Relaxed structures from a DFT study of Mg in place of Al paired with O in place of N at the 180° domain wall on (21-30) in wurtzite AlN

They can include metastable forms and reference structures, such as a clean host or a free molecule. Learned potentials proposed many of the starting structures, and made any amorphous part.

The defect with the wall at one place (Al107MgN107O), relaxed in r2SCAN+rVV10:
216
Lattice="9.9454 0 0 0 8.2116 0 -0.0002 2.931 27.5021" pbc="T T T"
N 2.643 0.239 0.376
N 7.615 0.24 0.376
Al 4.557 0.251 0.378
Al 9.529 0.251 0.379
N 0.156 1.982 0.716
Al 2.071 1.97 0.715
N 5.128 1.983 0.715
Al 7.043 1.97 0.715
N 2.639 5.525 1.398
Al 4.559 5.528 1.403
N 7.612 5.526 1.398
Al 9.531 5.528 1.403
N 0.169 7.277 1.711
Al 2.055 7.271 1.699
N 5.142 7.278 1.711
Al 7.028 7.271 1.699
N 2.653 2.588 2.39
Al 4.543 2.587 2.381
N 7.625 2.588 2.389
Al 9.516 2.587 2.382
N 0.167 4.34 2.729
Al 2.058 4.344 2.72
N 5.139 4.34 2.729
Al 7.031 4.345 2.719
N 2.648 7.865 3.4
Al 4.544 7.867 3.402
N 7.621 7.865 3.4
Al 9.517 7.866 3.402
N 0.162 1.413 3.741
Al 2.06 1.411 3.739
N 5.135 1.413 3.741
Al 7.032 1.411 3.739
N 2.648 4.928 4.42
Al 4.545 4.929 4.419
N 7.621 4.928 4.42
Al 9.518 4.928 4.419
Al 2.061 6.689 4.749
Al 7.033 6.689 4.748
N 0.162 6.688 4.753
N 5.135 6.689 4.753
N 2.649 1.997 5.434
Al 4.546 1.998 5.43
N 7.622 1.997 5.434
Al 9.519 1.997 5.43
N 0.162 3.755 5.774
Al 2.06 3.756 5.771
N 5.135 3.756 5.774
Al 7.032 3.756 5.769
N 2.649 7.275 6.446
Al 4.546 7.275 6.444
N 7.621 7.275 6.446
Al 9.519 7.273 6.442
N 0.163 0.82 6.785
Al 2.061 0.822 6.784
N 5.135 0.823 6.785
Al 7.032 0.822 6.782
N 2.647 4.342 7.468
Al 4.546 4.342 7.465
N 7.621 4.342 7.467
Al 9.52 4.34 7.465
N 0.163 6.102 7.798
Al 2.06 6.103 7.795
N 5.134 6.104 7.8
Al 7.03 6.102 7.793
N 2.646 1.407 8.481
Al 4.544 1.411 8.473
N 7.623 1.406 8.478
Al 9.521 1.409 8.469
N 0.161 3.164 8.822
Al 2.058 3.166 8.817
N 5.132 3.168 8.819
Al 7.029 3.165 8.812
N 2.653 6.693 9.49
Al 4.545 6.688 9.495
N 7.626 6.693 9.489
Al 9.515 6.681 9.487
N 0.166 8.438 9.832
Al 2.064 8.446 9.841
N 5.139 8.446 9.825
Al 7.023 8.444 9.825
N 2.649 3.756 10.515
Al 4.537 3.761 10.517
N 7.63 3.751 10.507
Al 9.516 3.754 10.52
N 0.15 5.505 10.817
Al 2.078 5.509 10.816
N 5.126 5.506 10.82
Al 7.045 5.499 10.808
N 2.647 9.045 11.51
Al 4.563 9.07 11.495
N 7.611 9.056 11.505
Al 9.497 9.086 11.457
N 5.123 2.587 11.842
Al 7.032 2.586 11.849
N 0.153 2.567 11.857
Al 2.075 2.567 11.856
Al 0.253 6.091 12.583
N 2.15 6.134 12.595
Al 5.238 6.106 12.601
N 7.158 6.099 12.585
O 9.551 7.796 12.799
Al 7.614 7.844 12.924
N 4.718 7.853 12.915
Al 2.8 7.84 12.956
Al 0.252 3.208 13.648
N 2.175 3.193 13.617
Al 5.218 3.192 13.633
N 7.13 3.193 13.612
Al 2.745 4.939 13.937
N 4.632 4.944 13.928
Al 7.727 4.927 13.941
N 9.613 4.976 13.927
Mg 0.248 8.463 14.632
N 2.267 8.451 14.594
Al 5.237 8.46 14.625
N 7.158 8.456 14.609
Al 2.758 1.995 14.949
N 4.659 2.009 14.956
Al 7.725 2.028 14.96
N 9.573 2.117 14.966
N 2.161 5.518 15.63
Al 5.232 5.519 15.641
N 7.121 5.506 15.625
Al 0.258 5.518 15.666
Al 2.753 7.285 15.966
N 4.662 7.277 15.975
Al 7.725 7.261 15.995
N 9.576 7.202 16.052
N 2.16 2.581 16.645
Al 0.255 2.586 16.651
Al 5.231 2.588 16.661
N 7.119 2.584 16.66
Al 2.74 4.342 16.988
N 4.638 4.346 16.988
Al 7.722 4.341 16.991
N 9.618 4.336 17.01
Al 0.252 7.846 17.672
N 2.158 7.86 17.664
Al 5.23 7.864 17.674
N 7.119 7.866 17.676
Al 2.739 9.621 18.002
N 4.637 9.623 18.007
Al 7.72 9.621 18.006
N 9.617 9.616 18.007
Al 0.257 4.933 18.692
N 2.156 4.93 18.684
Al 5.23 4.932 18.682
N 7.128 4.933 18.683
Al 2.742 6.69 19.02
N 4.64 6.689 19.025
Al 7.721 6.691 19.025
N 9.617 6.688 19.049
Al 0.258 10.206 19.697
N 2.156 10.208 19.7
Al 5.231 10.209 19.698
N 7.129 10.209 19.701
Al 2.745 3.756 20.034
N 4.643 3.757 20.036
Al 7.719 3.757 20.035
N 9.616 3.754 20.043
Al 0.261 7.277 20.725
N 2.159 7.277 20.719
Al 5.232 7.276 20.715
N 7.128 7.277 20.72
Al 2.746 9.036 21.052
N 4.644 9.036 21.055
Al 7.719 9.036 21.053
N 9.617 9.037 21.06
Al 0.26 4.342 21.731
N 2.159 4.343 21.73
Al 5.233 4.343 21.727
N 7.131 4.344 21.73
Al 2.748 6.102 22.067
N 4.645 6.101 22.07
Al 7.721 6.103 22.068
N 9.618 6.101 22.078
Al 0.261 9.623 22.749
N 2.16 9.623 22.75
Al 5.233 9.622 22.747
N 7.132 9.623 22.75
Al 2.75 3.171 23.079
N 4.646 3.171 23.084
Al 7.723 3.171 23.079
N 9.619 3.171 23.088
Al 0.263 6.689 23.762
N 2.161 6.686 23.764
Al 5.236 6.689 23.759
N 7.133 6.687 23.764
Al 2.752 8.445 24.095
N 4.648 8.447 24.103
Al 7.724 8.445 24.095
N 9.621 8.447 24.105
Al 0.266 3.755 24.78
N 2.158 3.76 24.776
Al 5.239 3.755 24.778
N 7.13 3.76 24.776
Al 2.754 5.513 25.117
N 4.645 5.511 25.115
Al 7.727 5.513 25.117
N 9.617 5.511 25.118
Al 0.27 9.04 25.799
N 2.156 9.034 25.793
Al 5.242 9.04 25.798
N 7.129 9.034 25.794
Al 2.74 10.783 26.095
N 4.66 10.786 26.106
Al 7.712 10.783 26.095
N 9.632 10.786 26.107
Al 0.256 6.13 26.785
N 2.171 6.117 26.789
Al 5.228 6.13 26.783
N 7.143 6.117 26.789
Al 2.742 7.848 27.12
Al 7.715 7.849 27.12
N 4.656 7.86 27.128
N 9.629 7.86 27.129

The defect with the wall at one place (Al107MgN107O), relaxed in r2SCAN+rVV10:
216
Lattice="9.9454 0 0 0 8.2116 0 -0.0002 2.931 27.5021" pbc="T T T"
N 2.643 0.24 0.376
N 7.615 0.24 0.377
Al 4.557 0.251 0.378
Al 9.529 0.252 0.378
N 0.156 1.983 0.716
Al 2.071 1.97 0.715
N 5.128 1.983 0.716
Al 7.043 1.971 0.716
N 2.64 5.526 1.398
Al 4.559 5.529 1.402
N 7.612 5.526 1.399
Al 9.532 5.529 1.402
N 0.17 7.278 1.71
Al 2.056 7.272 1.699
N 5.142 7.278 1.711
Al 7.029 7.272 1.7
N 2.654 2.589 2.389
Al 4.544 2.587 2.382
N 7.626 2.589 2.39
Al 9.516 2.587 2.381
N 0.168 4.34 2.728
Al 2.06 4.345 2.718
N 5.141 4.34 2.729
Al 7.032 4.345 2.72
N 2.65 7.865 3.4
Al 4.546 7.867 3.402
N 7.622 7.865 3.401
Al 9.519 7.867 3.401
N 0.164 1.413 3.74
Al 2.062 1.411 3.738
N 5.137 1.413 3.742
Al 7.034 1.411 3.74
N 2.651 4.929 4.418
Al 4.548 4.929 4.419
N 7.624 4.929 4.42
Al 9.52 4.929 4.417
Al 2.064 6.689 4.748
N 0.165 6.689 4.751
N 5.137 6.689 4.755
Al 7.036 6.69 4.75
N 2.652 1.998 5.432
Al 4.55 1.998 5.432
N 7.624 1.997 5.436
Al 9.521 1.997 5.428
N 0.166 3.755 5.77
Al 2.063 3.756 5.767
N 5.138 3.757 5.773
Al 7.035 3.757 5.769
N 2.652 7.276 6.445
Al 4.55 7.276 6.446
N 7.624 7.276 6.448
Al 9.522 7.275 6.44
N 0.166 0.822 6.782
Al 2.065 0.823 6.78
N 5.138 0.824 6.789
Al 7.035 0.824 6.786
N 2.652 4.342 7.462
Al 4.55 4.342 7.463
N 7.626 4.343 7.465
Al 9.523 4.34 7.459
N 0.168 6.1 7.794
Al 2.066 6.101 7.794
N 5.138 6.102 7.803
Al 7.035 6.102 7.798
N 2.654 1.41 8.476
Al 4.553 1.411 8.481
N 7.625 1.411 8.486
Al 9.523 1.411 8.467
N 0.166 3.167 8.815
Al 2.065 3.169 8.811
N 5.139 3.172 8.819
Al 7.035 3.173 8.817
N 2.655 6.686 9.489
Al 4.554 6.689 9.494
N 7.624 6.688 9.493
Al 9.519 6.684 9.475
N 0.168 8.442 9.82
Al 2.067 8.443 9.819
N 5.14 8.449 9.839
Al 7.035 8.444 9.834
Al 9.521 3.748 10.51
N 2.657 3.758 10.505
Al 4.55 3.754 10.517
N 7.631 3.762 10.513
N 0.174 5.508 10.828
Al 2.066 5.51 10.841
N 5.143 5.513 10.854
Al 7.034 5.519 10.856
N 2.647 9.036 11.514
Al 4.541 9.046 11.534
N 7.649 9.031 11.54
Al 9.519 9.065 11.479
N 0.159 2.567 11.846
Al 2.08 2.58 11.841
N 5.127 2.573 11.841
Al 7.047 2.58 11.847
N 2.621 6.114 12.515
Al 4.547 6.127 12.526
N 7.646 6.15 12.516
Al 9.541 6.101 12.486
O 0.216 7.823 12.702
Al 2.153 7.858 12.868
N 5.117 7.862 12.861
Al 7.018 7.859 12.872
Al 0.258 3.211 13.638
N 2.174 3.178 13.608
Al 5.223 3.195 13.628
N 7.131 3.201 13.607
N 9.652 4.967 13.94
Al 2.731 4.906 13.971
N 4.644 4.926 13.954
Al 7.725 4.922 13.969
N 2.253 8.442 14.587
N 7.155 8.465 14.638
Mg 0.181 8.467 14.667
Al 5.206 8.466 14.66
Al 2.749 1.983 14.94
N 4.645 2.012 14.954
Al 7.721 2.025 14.957
N 9.568 2.13 14.963
N 2.153 5.516 15.636
Al 5.23 5.519 15.636
N 7.115 5.513 15.629
Al 0.257 5.516 15.665
Al 2.741 7.281 15.957
N 4.644 7.271 15.981
Al 7.717 7.269 15.994
N 9.566 7.19 16.067
N 2.156 2.578 16.639
Al 0.25 2.59 16.65
Al 5.225 2.591 16.661
N 7.113 2.59 16.658
Al 2.738 4.338 16.992
N 4.635 4.349 16.991
Al 7.719 4.343 16.996
N 9.613 4.336 17.013
Al 0.247 7.845 17.679
N 2.152 7.859 17.66
Al 5.223 7.863 17.678
N 7.111 7.866 17.681
Al 2.733 9.619 17.999
N 4.632 9.624 18.006
Al 7.712 9.622 18.004
N 9.611 9.616 18.005
Al 0.252 4.933 18.694
N 2.152 4.929 18.685
Al 5.226 4.933 18.684
N 7.124 4.934 18.686
Al 2.737 6.69 19.019
N 4.634 6.689 19.028
Al 7.717 6.693 19.027
N 9.612 6.687 19.053
Al 0.253 10.206 19.696
N 2.152 10.208 19.698
Al 5.227 10.209 19.697
N 7.125 10.21 19.701
Al 2.741 3.755 20.035
N 4.639 3.757 20.038
Al 7.715 3.758 20.036
N 9.612 3.754 20.045
Al 0.258 7.277 20.728
N 2.156 7.277 20.718
Al 5.228 7.277 20.716
N 7.124 7.278 20.722
Al 2.743 9.037 21.051
N 4.641 9.037 21.055
Al 7.716 9.037 21.053
N 9.613 9.037 21.06
Al 0.257 4.342 21.732
N 2.155 4.343 21.731
Al 5.23 4.343 21.728
N 7.128 4.344 21.732
Al 2.745 6.102 22.067
N 4.642 6.102 22.072
Al 7.717 6.103 22.07
N 9.615 6.101 22.079
Al 0.258 9.623 22.749
N 2.157 9.623 22.749
Al 5.231 9.622 22.747
N 7.129 9.623 22.751
Al 2.747 3.171 23.079
N 4.644 3.171 23.085
Al 7.72 3.172 23.08
N 9.616 3.171 23.089
Al 0.261 6.689 23.763
N 2.159 6.687 23.764
Al 5.234 6.689 23.759
N 7.131 6.687 23.766
Al 2.75 8.445 24.095
N 4.646 8.447 24.103
Al 7.722 8.445 24.096
N 9.619 8.447 24.105
Al 0.264 3.756 24.78
N 2.156 3.76 24.776
Al 5.237 3.755 24.778
N 7.128 3.761 24.777
Al 2.753 5.513 25.117
N 4.643 5.511 25.116
Al 7.725 5.513 25.118
N 9.616 5.511 25.119
Al 0.269 9.04 25.799
N 2.155 9.034 25.793
Al 5.241 9.04 25.797
N 7.128 9.034 25.794
Al 2.739 10.783 26.095
N 4.659 10.786 26.106
Al 7.711 10.784 26.096
N 9.631 10.786 26.107
Al 0.255 6.13 26.785
N 2.17 6.118 26.789
Al 5.227 6.13 26.783
N 7.142 6.118 26.79
Al 2.742 7.849 27.119
Al 7.714 7.849 27.12
N 4.656 7.86 27.128
N 9.629 7.86 27.129

The defect with the wall at one place (Al107MgN107O), relaxed in r2SCAN+rVV10:
216
Lattice="9.9454 0 0 0 8.2116 0 -0.0002 2.931 27.5021" pbc="T T T"
N 2.647 0.24 0.377
N 7.619 0.24 0.378
Al 4.561 0.252 0.38
Al 9.533 0.252 0.38
N 0.16 1.983 0.717
Al 2.075 1.97 0.716
N 5.132 1.983 0.717
Al 7.047 1.971 0.717
N 2.643 5.526 1.399
Al 4.563 5.529 1.404
N 7.616 5.527 1.4
Al 9.535 5.529 1.404
N 0.173 7.278 1.712
Al 2.06 7.272 1.7
N 5.146 7.278 1.713
Al 7.032 7.272 1.701
N 2.657 2.59 2.39
Al 4.547 2.588 2.382
N 7.63 2.589 2.391
Al 9.52 2.588 2.382
N 0.171 4.34 2.729
Al 2.063 4.345 2.72
N 5.144 4.341 2.73
Al 7.035 4.346 2.721
N 2.653 7.866 3.401
Al 4.549 7.868 3.403
N 7.625 7.866 3.402
Al 9.522 7.867 3.402
N 0.167 1.414 3.741
Al 2.065 1.412 3.738
N 5.14 1.414 3.742
Al 7.037 1.412 3.74
N 2.654 4.93 4.419
Al 4.55 4.93 4.42
N 7.626 4.93 4.42
Al 9.522 4.929 4.418
Al 2.066 6.69 4.75
N 0.167 6.689 4.753
N 5.14 6.69 4.756
Al 7.038 6.691 4.752
N 2.654 1.999 5.433
Al 4.552 1.999 5.431
N 7.626 1.999 5.436
Al 9.524 1.998 5.428
N 0.168 3.756 5.772
Al 2.065 3.758 5.769
N 5.14 3.758 5.774
Al 7.037 3.758 5.77
N 2.654 7.277 6.447
Al 4.552 7.277 6.446
N 7.626 7.277 6.449
Al 9.524 7.276 6.442
N 0.168 0.823 6.782
Al 2.066 0.824 6.78
N 5.14 0.825 6.788
Al 7.037 0.824 6.785
N 2.653 4.343 7.464
Al 4.551 4.345 7.464
N 7.627 4.344 7.466
Al 9.524 4.342 7.461
N 0.168 6.102 7.797
Al 2.067 6.103 7.796
N 5.14 6.105 7.804
Al 7.036 6.104 7.8
N 2.655 1.411 8.474
Al 4.554 1.413 8.478
N 7.626 1.411 8.483
Al 9.523 1.412 8.465
N 0.168 3.167 8.817
Al 2.067 3.169 8.815
N 5.139 3.172 8.819
Al 7.036 3.173 8.818
N 2.655 6.69 9.492
Al 4.555 6.691 9.498
N 7.626 6.691 9.496
Al 9.522 6.686 9.481
N 0.169 8.447 9.82
Al 2.068 8.449 9.819
Al 7.037 8.449 9.834
N 5.141 8.454 9.837
N 2.651 3.753 10.508
Al 4.551 3.758 10.512
N 7.627 3.758 10.511
Al 9.523 3.75 10.506
N 0.168 5.513 10.836
Al 2.068 5.51 10.838
Al 7.035 5.518 10.85
N 5.14 5.518 10.854
N 2.644 9.043 11.512
Al 4.544 9.043 11.529
N 7.65 9.034 11.537
Al 9.524 9.061 11.48
N 0.169 2.574 11.875
Al 2.064 2.59 11.879
N 5.14 2.58 11.862
Al 7.03 2.589 11.875
N 2.648 6.101 12.53
N 7.649 6.132 12.543
Al 9.519 6.078 12.517
Al 4.54 6.108 12.553
O 0.214 7.813 12.697
Al 2.161 7.858 12.859
N 5.115 7.861 12.856
Al 7.019 7.864 12.864
N 2.647 3.194 13.537
Al 4.564 3.203 13.548
N 7.596 3.21 13.524
Al 9.517 3.234 13.556
Al 2.076 4.923 13.887
N 5.124 4.942 13.877
Al 7.037 4.934 13.886
N 0.163 4.977 13.867
N 2.251 8.434 14.581
N 7.158 8.457 14.634
Mg 0.191 8.464 14.658
Al 5.215 8.469 14.654
Al 2.735 1.961 14.971
N 4.664 1.996 14.976
Al 7.721 2 14.989
N 9.598 2.109 14.991
Al 0.248 5.518 15.696
N 2.176 5.516 15.657
Al 5.218 5.527 15.675
N 7.129 5.516 15.66
Al 2.749 7.273 15.953
N 4.646 7.277 15.98
Al 7.726 7.259 15.991
N 9.571 7.194 16.064
N 2.161 2.579 16.648
Al 0.264 2.588 16.653
Al 5.235 2.589 16.657
N 7.118 2.591 16.663
Al 2.747 4.337 16.99
N 4.637 4.341 16.997
Al 7.729 4.343 16.993
N 9.618 4.331 17.019
Al 0.255 7.847 17.679
N 2.16 7.86 17.659
Al 5.231 7.867 17.679
N 7.119 7.867 17.679
Al 2.743 9.617 18.006
N 4.64 9.625 18.01
Al 7.721 9.621 18.009
N 9.619 9.616 18.011
Al 0.261 4.931 18.699
N 2.159 4.926 18.687
Al 5.235 4.93 18.689
N 7.131 4.931 18.688
Al 2.744 6.689 19.017
N 4.642 6.688 19.026
Al 7.723 6.692 19.026
N 9.619 6.686 19.052
Al 0.26 10.205 19.701
N 2.159 10.207 19.701
Al 5.234 10.208 19.7
N 7.132 10.21 19.705
Al 2.748 3.755 20.037
N 4.646 3.756 20.041
Al 7.722 3.757 20.039
N 9.619 3.752 20.048
Al 0.264 7.276 20.728
N 2.162 7.276 20.718
Al 5.234 7.276 20.717
N 7.131 7.277 20.722
Al 2.749 9.035 21.053
N 4.647 9.036 21.058
Al 7.722 9.035 21.055
N 9.62 9.036 21.063
Al 0.263 4.342 21.735
N 2.162 4.343 21.733
Al 5.237 4.342 21.731
N 7.134 4.344 21.735
Al 2.751 6.102 22.068
N 4.648 6.101 22.073
Al 7.724 6.102 22.071
N 9.621 6.1 22.08
Al 5.237 9.622 22.749
Al 0.264 9.622 22.751
N 2.163 9.622 22.751
N 7.135 9.623 22.753
Al 2.753 3.17 23.081
N 4.649 3.17 23.087
Al 7.726 3.171 23.082
N 9.622 3.17 23.091
Al 0.267 6.689 23.765
N 2.165 6.686 23.765
Al 5.239 6.689 23.76
N 7.136 6.687 23.767
Al 2.755 8.444 24.096
N 4.651 8.446 24.105
Al 7.728 8.444 24.098
N 9.624 8.446 24.108
Al 0.27 3.755 24.782
N 2.161 3.76 24.778
Al 5.242 3.755 24.78
N 7.133 3.76 24.778
Al 2.758 5.513 25.118
N 4.648 5.511 25.117
Al 7.73 5.513 25.119
N 9.621 5.511 25.12
Al 0.273 9.04 25.801
N 2.16 9.034 25.795
Al 5.246 9.04 25.799
N 7.132 9.034 25.796
Al 2.744 10.783 26.097
N 4.663 10.786 26.108
Al 7.716 10.783 26.098
N 9.636 10.786 26.109
Al 0.259 6.13 26.786
N 2.175 6.117 26.79
Al 5.232 6.13 26.784
N 7.147 6.118 26.791
Al 2.746 7.849 27.121
Al 7.718 7.849 27.121
N 4.66 7.86 27.13
N 9.633 7.86 27.131

The defect with the wall at one place (Al107MgN107O), relaxed in r2SCAN+rVV10:
216
Lattice="9.9454 0 0 0 8.2116 0 -0.0002 2.931 27.5021" pbc="T T T"
N 2.648 0.24 0.377
N 7.62 0.24 0.377
Al 4.562 0.252 0.379
Al 9.534 0.252 0.38
N 0.16 1.983 0.717
Al 2.075 1.97 0.716
N 5.133 1.983 0.717
Al 7.047 1.971 0.717
N 2.643 5.527 1.399
Al 4.563 5.529 1.404
N 7.616 5.527 1.399
Al 9.535 5.529 1.404
N 0.173 7.278 1.712
Al 2.06 7.272 1.699
N 5.146 7.279 1.712
Al 7.032 7.272 1.7
N 2.657 2.59 2.39
Al 4.547 2.588 2.382
N 7.629 2.59 2.391
Al 9.519 2.588 2.382
N 0.17 4.341 2.73
Al 2.062 4.346 2.719
N 5.143 4.341 2.73
Al 7.034 4.346 2.72
N 2.651 7.867 3.4
Al 4.548 7.869 3.402
N 7.624 7.866 3.401
Al 9.52 7.868 3.401
N 0.165 1.414 3.741
Al 2.063 1.412 3.738
N 5.138 1.415 3.742
Al 7.035 1.412 3.74
N 2.651 4.931 4.419
Al 4.548 4.931 4.419
N 7.624 4.93 4.421
Al 9.52 4.93 4.418
Al 2.064 6.691 4.748
N 0.165 6.69 4.753
N 5.137 6.691 4.755
Al 7.036 6.691 4.75
N 2.651 2 5.432
Al 4.549 2 5.43
N 7.623 1.999 5.436
Al 9.52 1.999 5.428
N 0.164 3.757 5.773
Al 2.062 3.759 5.768
N 5.137 3.759 5.774
Al 7.034 3.759 5.771
N 2.65 7.279 6.445
Al 4.548 7.278 6.444
N 7.622 7.278 6.448
Al 9.52 7.277 6.441
N 0.164 0.824 6.783
Al 2.062 0.826 6.779
N 5.136 0.826 6.787
Al 7.033 0.825 6.785
N 2.649 4.345 7.464
Al 4.547 4.346 7.463
N 7.622 4.345 7.467
Al 9.519 4.344 7.46
N 0.164 6.104 7.796
Al 2.062 6.105 7.794
N 5.134 6.106 7.801
Al 7.031 6.104 7.797
N 2.65 1.414 8.474
Al 4.549 1.415 8.475
N 7.621 1.412 8.484
Al 9.517 1.414 8.466
N 0.162 3.17 8.818
Al 2.061 3.172 8.814
N 5.135 3.173 8.819
Al 7.032 3.173 8.82
N 2.648 6.694 9.489
Al 4.548 6.692 9.493
N 7.62 6.691 9.492
Al 9.514 6.688 9.478
N 0.162 8.448 9.822
Al 7.03 8.448 9.837
Al 2.062 8.452 9.818
N 5.134 8.453 9.833
N 2.647 3.759 10.508
Al 4.549 3.758 10.514
N 7.622 3.759 10.516
Al 9.518 3.754 10.509
N 0.162 5.52 10.834
Al 2.062 5.516 10.835
N 5.132 5.52 10.848
Al 7.028 5.522 10.847
N 2.635 9.045 11.512
Al 4.542 9.047 11.52
N 7.633 9.025 11.539
Al 9.509 9.067 11.476
N 0.16 2.579 11.874
Al 2.06 2.596 11.87
N 5.137 2.584 11.865
Al 7.033 2.585 11.877
N 2.639 6.109 12.53
Al 4.538 6.1 12.546
N 7.634 6.127 12.536
Al 9.505 6.075 12.514
O 0.228 7.823 12.719
Al 2.125 7.863 12.861
N 5.1 7.863 12.868
Al 6.996 7.868 12.915
N 2.668 3.188 13.544
Al 4.548 3.186 13.573
N 7.62 3.18 13.561
Al 9.509 3.21 13.588
Al 2.069 4.926 13.876
N 5.124 4.937 13.869
Al 7.044 4.931 13.882
N 0.15 4.977 13.858
N 2.589 8.466 14.544
N 7.531 8.441 14.568
Al 4.556 8.482 14.568
Mg 9.612 8.488 14.581
Al 2.068 2.025 14.902
N 5.108 2.008 14.9
Al 7.044 1.97 14.902
N 0.2 2.137 14.905
Al 0.25 5.51 15.688
N 2.17 5.503 15.651
Al 5.224 5.539 15.663
N 7.133 5.512 15.656
Al 2.712 7.247 16.001
Al 7.739 7.248 15.994
N 4.625 7.267 15.99
N 9.617 7.184 16.079
Al 0.269 2.598 16.693
N 2.201 2.588 16.692
Al 5.22 2.598 16.687
N 7.137 2.589 16.676
Al 2.762 4.337 16.993
Al 7.73 4.334 16.986
N 9.614 4.329 17.016
N 4.646 4.352 16.992
Al 0.262 7.847 17.684
N 2.159 7.865 17.678
Al 5.241 7.864 17.662
N 7.126 7.862 17.671
Al 2.759 9.617 18.013
N 4.65 9.617 18.013
Al 7.728 9.617 17.998
N 9.621 9.613 18.013
Al 0.264 4.935 18.698
N 2.164 4.932 18.687
Al 5.244 4.935 18.689
N 7.138 4.93 18.685
Al 2.753 6.689 19.029
N 4.65 6.692 19.024
Al 7.727 6.69 19.025
N 9.622 6.687 19.057
Al 0.267 10.203 19.705
N 2.165 10.205 19.708
Al 5.245 10.206 19.704
N 7.14 10.205 19.702
Al 2.752 3.755 20.036
N 4.652 3.755 20.037
Al 7.727 3.754 20.035
N 9.625 3.752 20.046
Al 0.269 7.275 20.731
N 2.167 7.276 20.724
Al 5.24 7.276 20.716
N 7.136 7.276 20.721
Al 2.755 9.035 21.058
N 4.653 9.035 21.059
Al 7.727 9.034 21.054
N 9.625 9.035 21.064
Al 0.268 4.341 21.734
N 2.167 4.342 21.733
Al 5.241 4.341 21.729
N 7.139 4.342 21.732
Al 2.756 6.101 22.071
N 4.653 6.1 22.071
Al 7.728 6.101 22.069
N 9.625 6.099 22.082
Al 5.241 9.621 22.75
Al 0.268 9.622 22.753
N 2.167 9.622 22.755
N 7.14 9.622 22.752
Al 2.757 3.17 23.082
N 4.654 3.17 23.086
Al 7.73 3.17 23.081
N 9.626 3.17 23.09
Al 0.27 6.688 23.766
N 2.168 6.686 23.767
Al 5.243 6.688 23.76
N 7.14 6.686 23.766
Al 2.758 8.444 24.098
N 4.655 8.446 24.105
Al 7.731 8.444 24.097
N 9.627 8.445 24.108
Al 0.272 3.755 24.782
N 2.164 3.76 24.778
Al 5.245 3.755 24.78
N 7.136 3.76 24.777
Al 2.761 5.512 25.119
N 4.651 5.511 25.117
Al 7.733 5.512 25.119
N 9.623 5.51 25.12
Al 0.275 9.04 25.801
N 2.162 9.034 25.796
Al 5.248 9.04 25.8
N 7.134 9.034 25.795
Al 2.745 10.783 26.097
N 4.665 10.786 26.107
Al 7.718 10.783 26.097
N 9.638 10.785 26.109
Al 0.261 6.13 26.786
N 2.176 6.117 26.791
Al 5.234 6.13 26.784
N 7.148 6.117 26.791
Al 2.747 7.849 27.121
Al 7.72 7.849 27.121
N 4.662 7.86 27.13
N 9.634 7.86 27.131
